Relaxed structures: Pbcm CaNb2O4(100) on Fm-3m CaSe(100)

1 cell of CaNb2O4(100) on 4 of CaSe(100), with [001] along [001]; the film is strained by +1.5% and −0.3% in the plane and −0.3% along its normal. The learned potential PET-MAD placed the film on the substrate, for up to three pairs of terminations. DFT then relaxed up to 6 Å on each side of the interface, with the rest of the substrate held and the rest of the film rigid, and the same atoms of each slab alone.

The interface (48 Ca, 40 Nb, 80 O and 28 Se atoms), relaxed in r2SCAN+rVV10:
196
Lattice="4.1864 4.1864 0 -8.3727 8.3727 0 0 0 60.48" pbc="T T F"
Se -2.093 2.092 6.957
Se 2.094 2.092 6.957
Se -6.279 6.279 6.957
Se -2.093 6.279 6.957
Ca 0.001 -0.001 7.069
Ca -4.186 4.185 7.069
Ca 0.001 4.185 7.069
Ca -4.186 8.372 7.069
Ca -2.093 2.093 9.922
Ca 2.094 2.093 9.922
Ca -6.279 6.279 9.922
Ca -2.093 6.279 9.922
Se -0.002 4.186 9.963
Se 4.185 4.186 9.963
Se -4.188 8.372 9.963
Se -0.002 8.372 9.963
Ca 0 0 12.901
Se -2.093 2.093 12.901
Se 2.093 2.093 12.901
Ca -4.186 4.186 12.901
Ca 0 4.186 12.901
Se -6.28 6.28 12.901
Se -2.093 6.279 12.901
Ca -4.186 8.373 12.901
Se 0 0 15.861
Ca -2.093 2.093 15.861
Ca 2.093 2.093 15.861
Se -4.186 4.186 15.861
Se 0 4.186 15.861
Ca -6.28 6.279 15.861
Ca -2.093 6.279 15.861
Se -4.186 8.373 15.861
Ca 0 0 18.822
Se -2.093 2.093 18.822
Se 2.093 2.093 18.822
Ca -4.186 4.186 18.822
Ca 0 4.186 18.822
Se -6.28 6.28 18.822
Se -2.093 6.279 18.822
Ca -4.186 8.373 18.822
Ca 2.062 2.119 21.807
Se -0.021 4.202 21.763
Ca -2.112 6.294 21.786
Ca 2.108 6.26 21.8
Se -4.21 8.392 21.77
Se 0.006 8.363 21.768
Ca -2.093 10.462 21.789
Se -4.182 12.55 21.78
Ca -4.199 8.378 24.647
Ca -0.012 8.378 24.646
Ca -0.149 4.324 24.656
Ca -4.07 12.432 24.691
Se 2.022 2.155 24.841
Se 2.128 6.235 24.825
Se -2.163 6.343 24.781
Se -2.049 10.415 24.788
Nb -0.039 2.12 26.937
Nb 2.051 4.21 26.937
O 0.07 4.101 27.677
O 4.037 4.321 27.662
O 1.897 2.274 27.824
O 2.204 6.153 27.818
Nb 0.948 3.222 29.365
Nb 3.15 5.206 29.361
Ca 0.971 7.383 29.353
Ca -5.249 9.416 29.355
O 0.921 1.206 30.221
O -1.012 3.036 30.219
O 2.963 3.249 30.22
O 1.133 5.181 30.219
O -3.292 5.371 30.192
O -5.175 7.242 30.191
O -1.204 7.459 30.192
O -3.076 9.341 30.191
Nb -3.218 7.384 30.923
Nb -1.063 9.416 30.923
Ca -1.071 5.239 31.103
Ca -3.208 11.562 31.104
Nb -0.047 2.122 31.901
Nb 2.047 4.216 31.9
O -2.316 6.482 32.582
O -4.094 8.26 32.618
O -0.19 8.543 32.62
O -1.968 10.32 32.581
O 1.892 2.277 32.747
O 0.073 4.096 32.71
O 4.02 4.334 32.711
O 2.2 6.155 32.746
Nb -4.235 6.309 33.441
Nb -2.143 8.401 33.441
Ca 0.967 7.391 34.23
Ca -5.253 9.416 34.227
Nb 0.964 3.206 34.381
Nb 3.127 5.226 34.381
O -3.272 5.386 35.14
O -5.197 7.235 35.136
O -1.22 7.439 35.139
O -3.061 9.365 35.134
O 0.915 1.196 35.221
O -1.01 3.051 35.218
O 2.967 3.252 35.222
O 1.125 5.181 35.218
Nb -3.223 7.391 35.977
Nb -1.06 9.412 35.977
Ca -1.066 5.229 36.129
Ca -3.221 11.575 36.129
Nb -0.047 2.123 36.916
Nb 2.045 4.217 36.917
O -2.295 6.463 37.628
O -1.987 10.344 37.622
O 0.076 4.092 37.729
O 4.018 4.341 37.734
O -4.112 8.279 37.658
O -0.17 8.53 37.662
O 1.892 2.277 37.767
O 2.2 6.159 37.766
Nb -4.235 6.309 38.476
Nb -2.143 8.401 38.475
Ca 0.967 7.391 39.265
Ca -5.253 9.416 39.262
Nb 0.964 3.206 39.416
Nb 3.127 5.226 39.415
O -3.272 5.386 40.174
O -5.197 7.235 40.171
O -1.22 7.439 40.174
O -3.061 9.365 40.169
O 0.915 1.196 40.255
O -1.01 3.051 40.253
O 2.967 3.252 40.257
O 1.125 5.181 40.253
Nb -3.223 7.391 41.012
Nb -1.06 9.412 41.012
Ca -1.066 5.229 41.163
Ca -3.221 11.575 41.164
Nb -0.047 2.123 41.951
Nb 2.045 4.217 41.952
O -2.295 6.463 42.663
O -4.112 8.279 42.693
O -0.17 8.53 42.697
O -1.987 10.344 42.656
O 1.892 2.277 42.802
O 0.076 4.092 42.764
O 4.018 4.341 42.769
O 2.2 6.159 42.8
Nb -4.235 6.309 43.511
Nb -2.143 8.401 43.51
Ca 0.967 7.391 44.3
Ca -5.253 9.416 44.297
Nb 0.964 3.206 44.451
Nb 3.127 5.226 44.45
O -3.272 5.386 45.209
O -5.197 7.235 45.205
O -1.22 7.439 45.209
O -3.061 9.365 45.203
O 0.915 1.196 45.29
O -1.01 3.051 45.288
O 2.967 3.252 45.291
O 1.125 5.181 45.288
Nb -3.223 7.391 46.047
Nb -1.06 9.412 46.047
Ca -1.066 5.229 46.198
Ca -3.221 11.575 46.198
Nb -0.047 2.123 46.986
Nb 2.045 4.217 46.987
O -2.292 6.463 47.704
O -4.109 8.281 47.719
O -0.168 8.527 47.721
O -1.986 10.344 47.701
O 1.889 2.285 47.826
O 0.086 4.084 47.808
O 4.009 4.349 47.81
O 2.207 6.152 47.825
Nb -4.233 6.31 48.532
Nb -2.14 8.403 48.532
Ca 0.979 7.38 49.323
Ca -5.259 9.431 49.32
Nb 0.966 3.204 49.471
Nb 3.127 5.23 49.472
O 0.907 1.182 50.232
O -0.999 3.062 50.234
O 2.985 3.262 50.232
O 1.105 5.17 50.232
O -3.278 5.394 50.249
O -5.183 7.23 50.247
O -1.22 7.452 50.249
O -3.056 9.357 50.247
Ca -1.015 5.184 51.115
Nb -3.205 7.381 51.066
Nb -1.068 9.43 51.066
Ca -3.263 11.62 51.109
O -2.242 6.419 52.779
O -4.086 8.266 52.808
O -0.184 8.549 52.808
O -2.032 10.397 52.781
Nb -4.23 6.315 53.419
Nb -2.136 8.409 53.419

The strained slab of Pbcm CaNb2O4(100) alone (20 Ca, 40 Nb and 80 O atoms), relaxed in r2SCAN+rVV10:
140
Lattice="4.1864 4.1864 0 -8.3727 8.3727 0 0 0 40.32" pbc="T T F"
Nb -0.057 2.118 6.935
Nb 2.036 4.211 6.935
O 0.099 4.055 7.61
O 3.974 4.367 7.611
O 1.917 2.237 7.683
O 2.156 6.184 7.683
Nb 0.964 3.19 9.317
Nb 3.108 5.232 9.317
Ca 0.941 7.398 9.274
Ca -5.243 9.395 9.273
O -3.303 5.365 10.141
O -5.186 7.242 10.14
O -1.213 7.455 10.141
O -3.09 9.338 10.141
O 0.906 1.197 10.166
O -1.021 3.039 10.166
O 2.957 3.247 10.166
O 1.114 5.175 10.166
Nb -3.228 7.38 10.872
Nb -1.075 9.414 10.872
Ca -1.08 5.233 11.049
Ca -3.223 11.562 11.048
Nb -0.058 2.118 11.848
Nb 2.036 4.212 11.847
O -2.325 6.476 12.528
O -1.979 10.317 12.527
O -4.104 8.256 12.563
O -0.2 8.539 12.564
O 1.881 2.274 12.693
O 0.065 4.09 12.656
O 4.007 4.333 12.656
O 2.19 6.15 12.693
Nb -4.245 6.304 13.388
Nb -2.152 8.397 13.387
Ca 0.957 7.386 14.177
Ca -5.262 9.411 14.174
Nb 0.954 3.202 14.328
Nb 3.117 5.221 14.327
O -3.282 5.381 15.086
O -5.207 7.231 15.082
O -1.229 7.435 15.086
O -3.071 9.361 15.08
O 0.905 1.192 15.167
O -1.02 3.046 15.164
O 2.957 3.248 15.168
O 1.115 5.177 15.165
Nb -3.233 7.387 15.924
Nb -1.07 9.407 15.924
Ca -1.076 5.225 16.075
Ca -3.231 11.571 16.075
Nb -0.057 2.119 16.863
Nb 2.036 4.213 16.863
O -2.305 6.459 17.575
O -4.122 8.274 17.605
O -0.18 8.525 17.609
O -1.997 10.339 17.568
O 1.882 2.273 17.713
O 0.066 4.087 17.676
O 4.008 4.336 17.681
O 2.191 6.155 17.712
Nb -4.245 6.304 18.423
Nb -2.152 8.397 18.422
Ca 0.957 7.386 19.211
Ca -5.262 9.411 19.209
Nb 0.954 3.202 19.363
Nb 3.117 5.221 19.362
O -3.282 5.381 20.121
O -5.207 7.231 20.117
O -1.229 7.435 20.121
O -3.071 9.361 20.115
O 0.905 1.192 20.202
O -1.02 3.046 20.199
O 2.957 3.248 20.203
O 1.115 5.177 20.199
Nb -3.233 7.387 20.958
Nb -1.07 9.407 20.959
Ca -1.076 5.225 21.11
Ca -3.231 11.571 21.11
Nb -0.057 2.119 21.898
Nb 2.036 4.213 21.898
O -2.305 6.459 22.61
O -4.122 8.274 22.64
O -0.18 8.525 22.644
O -1.997 10.339 22.603
O 1.882 2.273 22.748
O 0.066 4.087 22.711
O 4.008 4.336 22.716
O 2.191 6.155 22.747
Nb -4.245 6.304 23.458
Nb -2.152 8.397 23.457
Ca 0.957 7.386 24.246
Ca -5.262 9.411 24.244
Nb 0.954 3.202 24.398
Nb 3.117 5.221 24.397
O 0.905 1.192 25.237
O -1.02 3.046 25.234
O 2.957 3.248 25.238
O 1.115 5.177 25.234
O -3.282 5.381 25.156
O -5.207 7.231 25.152
O -1.229 7.435 25.156
O -3.071 9.361 25.15
Nb -3.233 7.387 25.993
Nb -1.07 9.407 25.993
Ca -1.076 5.225 26.145
Ca -3.231 11.571 26.145
Nb -0.057 2.119 26.933
Nb 2.036 4.213 26.933
O -1.996 10.34 27.648
O -2.302 6.459 27.65
O -4.119 8.277 27.666
O -0.178 8.522 27.667
O 1.879 2.281 27.772
O 0.076 4.079 27.754
O 3.999 4.345 27.757
O 2.197 6.147 27.772
Nb -4.243 6.305 28.479
Nb -2.15 8.398 28.479
Ca 0.969 7.375 29.27
Ca -5.269 9.427 29.267
Nb 0.956 3.2 29.418
Nb 3.117 5.226 29.419
O 0.897 1.178 30.178
O -1.009 3.058 30.18
O 2.975 3.257 30.179
O 1.095 5.165 30.179
O -3.288 5.39 30.195
O -5.193 7.225 30.193
O -1.23 7.448 30.195
O -3.066 9.353 30.194
Nb -3.215 7.377 31.013
Nb -1.077 9.425 31.013
Ca -1.025 5.179 31.062
Ca -3.272 11.615 31.055
O -2.251 6.415 32.726
O -2.042 10.393 32.728
O -4.096 8.261 32.755
O -0.193 8.545 32.755
Nb -4.24 6.31 33.366
Nb -2.146 8.404 33.366

The interface (48 Ca, 40 Nb, 80 O and 28 Se atoms), relaxed in r2SCAN+rVV10:
196
Lattice="4.1864 4.1864 0 -8.3727 8.3727 0 0 0 60.48" pbc="T T F"
Se -2.093 2.092 7.032
Se 2.094 2.092 7.032
Se -6.279 6.279 7.032
Se -2.093 6.279 7.032
Ca 0.001 -0.001 7.144
Ca -4.186 4.185 7.144
Ca 0.001 4.185 7.144
Ca -4.186 8.372 7.144
Ca -2.093 2.093 9.997
Ca 2.094 2.093 9.997
Se -0.002 4.186 10.038
Se 4.185 4.186 10.038
Ca -6.279 6.279 9.997
Ca -2.093 6.279 9.997
Se -4.188 8.372 10.038
Se -0.002 8.372 10.038
Ca 0 0 12.976
Se -2.093 2.093 12.976
Se 2.093 2.093 12.976
Ca -4.186 4.186 12.976
Ca 0 4.186 12.976
Se -6.28 6.28 12.976
Se -2.093 6.279 12.976
Ca -4.186 8.373 12.976
Se 0 0 15.936
Ca -2.093 2.093 15.936
Ca 2.093 2.093 15.936
Se -4.186 4.186 15.936
Se 0 4.186 15.936
Ca -6.28 6.279 15.936
Ca -2.093 6.279 15.936
Se -4.186 8.373 15.936
Ca 0 0 18.896
Se -2.093 2.093 18.896
Se 2.093 2.093 18.896
Ca -4.186 4.186 18.896
Ca 0 4.186 18.896
Se -6.28 6.28 18.896
Se -2.093 6.279 18.896
Ca -4.186 8.373 18.896
Se -4.188 4.222 21.815
Se 0.026 4.195 21.812
Ca -2.097 2.134 21.86
Se 4.176 4.194 21.858
Ca -2.063 6.286 21.857
Se -4.189 8.371 21.858
Ca -6.279 10.461 21.869
Ca -2.108 10.476 21.869
Ca 0.163 4.157 24.681
Ca 4.168 4.184 24.745
Ca -4.237 4.372 24.692
Ca -4.209 8.373 24.744
Se -2.077 2.199 24.861
Se -2.005 6.313 24.854
Se -6.264 10.422 24.92
Se -2.159 10.501 24.925
Nb -2.008 4.358 26.976
Nb 0.14 6.395 26.976
O -4.03 4.22 27.709
O -0.002 4.382 27.726
O -2.096 2.427 27.844
O -1.797 6.316 27.837
Ca 0.096 2.282 28.76
Ca -1.945 8.521 28.752
Nb -3.043 3.332 29.429
Nb -0.901 5.377 29.43
O -7.042 9.44 30.131
O -3.167 9.752 30.129
O -1.06 3.436 30.244
O -0.799 7.364 30.237
O -5.246 7.65 30.19
O -4.959 11.55 30.19
O -2.852 5.254 30.264
O 1.017 5.572 30.27
Nb -7.197 7.504 30.886
Nb -5.105 9.598 30.886
Ca 2.276 4.312 31.727
Ca -4.112 6.515 31.727
Nb -1.945 4.337 31.913
Nb 0.097 6.482 31.913
O -6.295 6.56 32.619
O -8.104 8.451 32.617
O -4.162 8.695 32.619
O -6.051 10.503 32.617
O -2.092 2.362 32.735
O -3.942 4.276 32.732
O 0.035 4.487 32.733
O -1.878 6.335 32.732
Nb -6.119 8.516 33.47
Nb -4.096 10.683 33.47
Ca 0.093 2.307 33.622
Ca -1.939 8.521 33.622
Nb -3.014 3.322 34.41
Nb -0.92 5.414 34.41
O -7.046 9.448 35.115
O -3.168 9.754 35.121
O -1.042 3.446 35.228
O -0.797 7.383 35.223
O -5.229 7.634 35.156
O -4.985 11.57 35.152
O -2.859 5.264 35.259
O 1.019 5.568 35.26
Nb -7.202 7.506 35.969
Nb -5.108 9.6 35.969
Ca 2.247 4.334 36.756
Ca -4.092 6.495 36.758
Nb -1.933 4.33 36.909
Nb 0.091 6.497 36.909
O -3.935 4.286 37.746
O 0.042 4.487 37.749
O -1.883 6.342 37.746
O -6.279 6.544 37.667
O -8.121 8.47 37.662
O -4.145 8.677 37.668
O -6.07 10.526 37.664
O -2.093 2.357 37.75
Nb -6.119 8.516 38.505
Nb -4.096 10.683 38.505
Ca 0.093 2.307 38.657
Ca -1.939 8.521 38.657
Nb -3.014 3.322 39.445
Nb -0.92 5.414 39.444
O -7.046 9.448 40.15
O -5.229 7.634 40.191
O -3.168 9.754 40.156
O -4.985 11.57 40.186
O -1.042 3.446 40.263
O -2.859 5.264 40.294
O 1.019 5.568 40.295
O -0.797 7.383 40.258
Nb -7.202 7.506 41.004
Nb -5.108 9.6 41.004
Ca 2.247 4.334 41.79
Ca -4.092 6.495 41.793
Nb -1.933 4.33 41.944
Nb 0.091 6.497 41.944
O -6.279 6.544 42.702
O -8.121 8.47 42.697
O -4.145 8.677 42.703
O -6.07 10.526 42.699
O -2.093 2.357 42.785
O -3.935 4.286 42.781
O 0.042 4.487 42.784
O -1.883 6.342 42.781
Nb -6.119 8.516 43.54
Nb -4.096 10.683 43.54
Ca 0.093 2.307 43.692
Ca -1.939 8.521 43.692
Nb -3.014 3.322 44.48
Nb -0.92 5.414 44.479
O -5.229 7.634 45.226
O -7.046 9.448 45.185
O -3.168 9.754 45.191
O -4.985 11.57 45.221
O -1.042 3.446 45.298
O -2.859 5.264 45.329
O 1.019 5.568 45.33
O -0.797 7.383 45.293
Nb -7.202 7.506 46.038
Nb -5.108 9.6 46.039
Ca 2.247 4.334 46.825
Ca -4.092 6.495 46.828
Nb -1.933 4.33 46.978
Nb 0.091 6.497 46.979
O -6.271 6.552 47.725
O -8.126 8.467 47.721
O -4.146 8.676 47.725
O -6.064 10.53 47.723
O -2.097 2.374 47.828
O -3.929 4.27 47.828
O 0.028 4.502 47.828
O -1.868 6.33 47.828
Nb -6.125 8.528 48.543
Nb -4.087 10.675 48.543
Ca 0.082 2.319 48.723
Ca -1.924 8.514 48.724
Nb -3.017 3.319 49.533
Nb -0.924 5.412 49.532
O -1.069 3.46 50.242
O -0.781 7.36 50.243
O -5.238 7.648 50.227
O -7.042 9.451 50.214
O -3.165 9.758 50.216
O -4.968 11.564 50.225
O -2.867 5.263 50.285
O 1.022 5.559 50.28
Nb -7.195 7.512 51.03
Nb -5.104 9.606 51.031
Ca 2.231 4.365 51.683
Ca -4.06 6.479 51.686
O -6.204 6.606 52.779
O -8.181 8.426 52.777
O -4.193 8.623 52.78
O -6.009 10.597 52.78
Nb -6.189 8.6 53.421
Nb -4.015 10.62 53.419

The strained slab of Pbcm CaNb2O4(100) alone (20 Ca, 40 Nb and 80 O atoms), relaxed in r2SCAN+rVV10:
140
Lattice="4.1864 4.1864 0 -8.3727 8.3727 0 0 0 40.32" pbc="T T F"
Nb -1.993 4.42 6.939
Nb 0.163 6.449 6.939
O -2.034 2.446 7.667
O -3.982 4.236 7.667
O -0.02 4.46 7.667
O -1.811 6.408 7.667
Ca 0.108 2.32 8.702
Ca -1.937 8.549 8.702
Nb -3.008 3.341 9.356
Nb -0.916 5.434 9.356
O -5.247 7.666 10.13
O -7.045 9.465 10.071
O -3.162 9.768 10.073
O -4.963 11.568 10.129
O -1.051 3.477 10.17
O -2.849 5.274 10.196
O 1.017 5.594 10.197
O -0.779 7.391 10.17
Nb -7.198 7.524 10.826
Nb -5.104 9.618 10.827
Ca 2.277 4.331 11.665
Ca -4.112 6.533 11.665
Nb -1.938 4.362 11.845
Nb 0.105 6.505 11.845
O -6.293 6.579 12.553
O -8.102 8.471 12.552
O -4.159 8.713 12.553
O -6.049 10.523 12.553
O -2.087 2.385 12.664
O -3.934 4.295 12.664
O 0.039 4.51 12.664
O -1.872 6.357 12.663
Nb -6.116 8.536 13.405
Nb -4.092 10.702 13.405
Ca 0.096 2.326 13.557
Ca -1.936 8.54 13.557
Nb -3.011 3.341 14.345
Nb -0.917 5.433 14.345
O -7.043 9.467 15.05
O -5.226 7.654 15.091
O -3.165 9.773 15.056
O -4.982 11.589 15.087
O -1.038 3.465 15.163
O -2.856 5.283 15.194
O 1.022 5.587 15.195
O -0.794 7.402 15.158
Nb -7.199 7.525 15.904
Nb -5.105 9.619 15.904
Ca 2.25 4.353 16.691
Ca -4.089 6.515 16.693
Nb -1.929 4.35 16.844
Nb 0.094 6.517 16.845
O -6.276 6.563 17.602
O -8.117 8.489 17.597
O -4.142 8.696 17.603
O -6.067 10.546 17.599
O -2.09 2.376 17.685
O -3.932 4.305 17.681
O 0.045 4.506 17.684
O -1.88 6.361 17.681
Nb -6.116 8.536 18.44
Nb -4.092 10.702 18.44
Ca 0.096 2.326 18.592
Ca -1.936 8.54 18.592
Nb -3.011 3.341 19.38
Nb -0.917 5.433 19.379
O -5.226 7.654 20.126
O -7.043 9.467 20.085
O -3.165 9.773 20.091
O -4.982 11.589 20.122
O -1.038 3.465 20.198
O -2.856 5.283 20.229
O 1.022 5.587 20.23
O -0.794 7.402 20.193
Nb -7.199 7.525 20.939
Nb -5.105 9.619 20.939
Ca 2.25 4.353 21.725
Ca -4.089 6.515 21.728
Nb -1.929 4.35 21.879
Nb 0.094 6.517 21.879
O -6.276 6.563 22.637
O -8.117 8.489 22.632
O -4.142 8.696 22.638
O -6.067 10.546 22.634
O -2.09 2.376 22.72
O -3.932 4.305 22.716
O 0.045 4.506 22.719
O -1.88 6.361 22.716
Nb -6.116 8.536 23.475
Nb -4.092 10.702 23.475
Ca 0.096 2.326 23.627
Ca -1.936 8.54 23.627
Nb -3.011 3.341 24.415
Nb -0.917 5.433 24.414
O -7.043 9.467 25.12
O -3.165 9.773 25.126
O -1.038 3.465 25.233
O -0.794 7.402 25.228
O -5.226 7.654 25.16
O -4.982 11.589 25.156
O -2.856 5.283 25.264
O 1.022 5.587 25.265
Nb -7.199 7.525 25.974
Nb -5.105 9.619 25.974
Ca 2.25 4.353 26.76
Ca -4.089 6.515 26.763
Nb -1.929 4.35 26.914
Nb 0.094 6.517 26.914
O -6.268 6.571 27.66
O -8.123 8.486 27.656
O -4.143 8.695 27.66
O -6.061 10.549 27.658
O -2.094 2.393 27.763
O -3.926 4.289 27.763
O 0.031 4.521 27.763
O -1.865 6.349 27.763
Nb -6.122 8.547 28.478
Nb -4.083 10.694 28.478
Ca 0.085 2.338 28.658
Ca -1.921 8.533 28.659
Nb -3.013 3.338 29.468
Nb -0.92 5.431 29.467
O -7.039 9.47 30.149
O -1.066 3.479 30.177
O -2.864 5.283 30.22
O 1.025 5.578 30.215
O -0.778 7.379 30.179
O -5.235 7.667 30.162
O -3.162 9.777 30.151
O -4.964 11.583 30.16
Nb -7.192 7.531 30.965
Nb -5.101 9.625 30.966
Ca 2.234 4.384 31.618
Ca -4.057 6.499 31.621
O -6.2 6.625 32.714
O -8.178 8.445 32.712
O -4.19 8.642 32.715
O -6.006 10.616 32.715
Nb -6.186 8.62 33.356
Nb -4.012 10.639 33.354
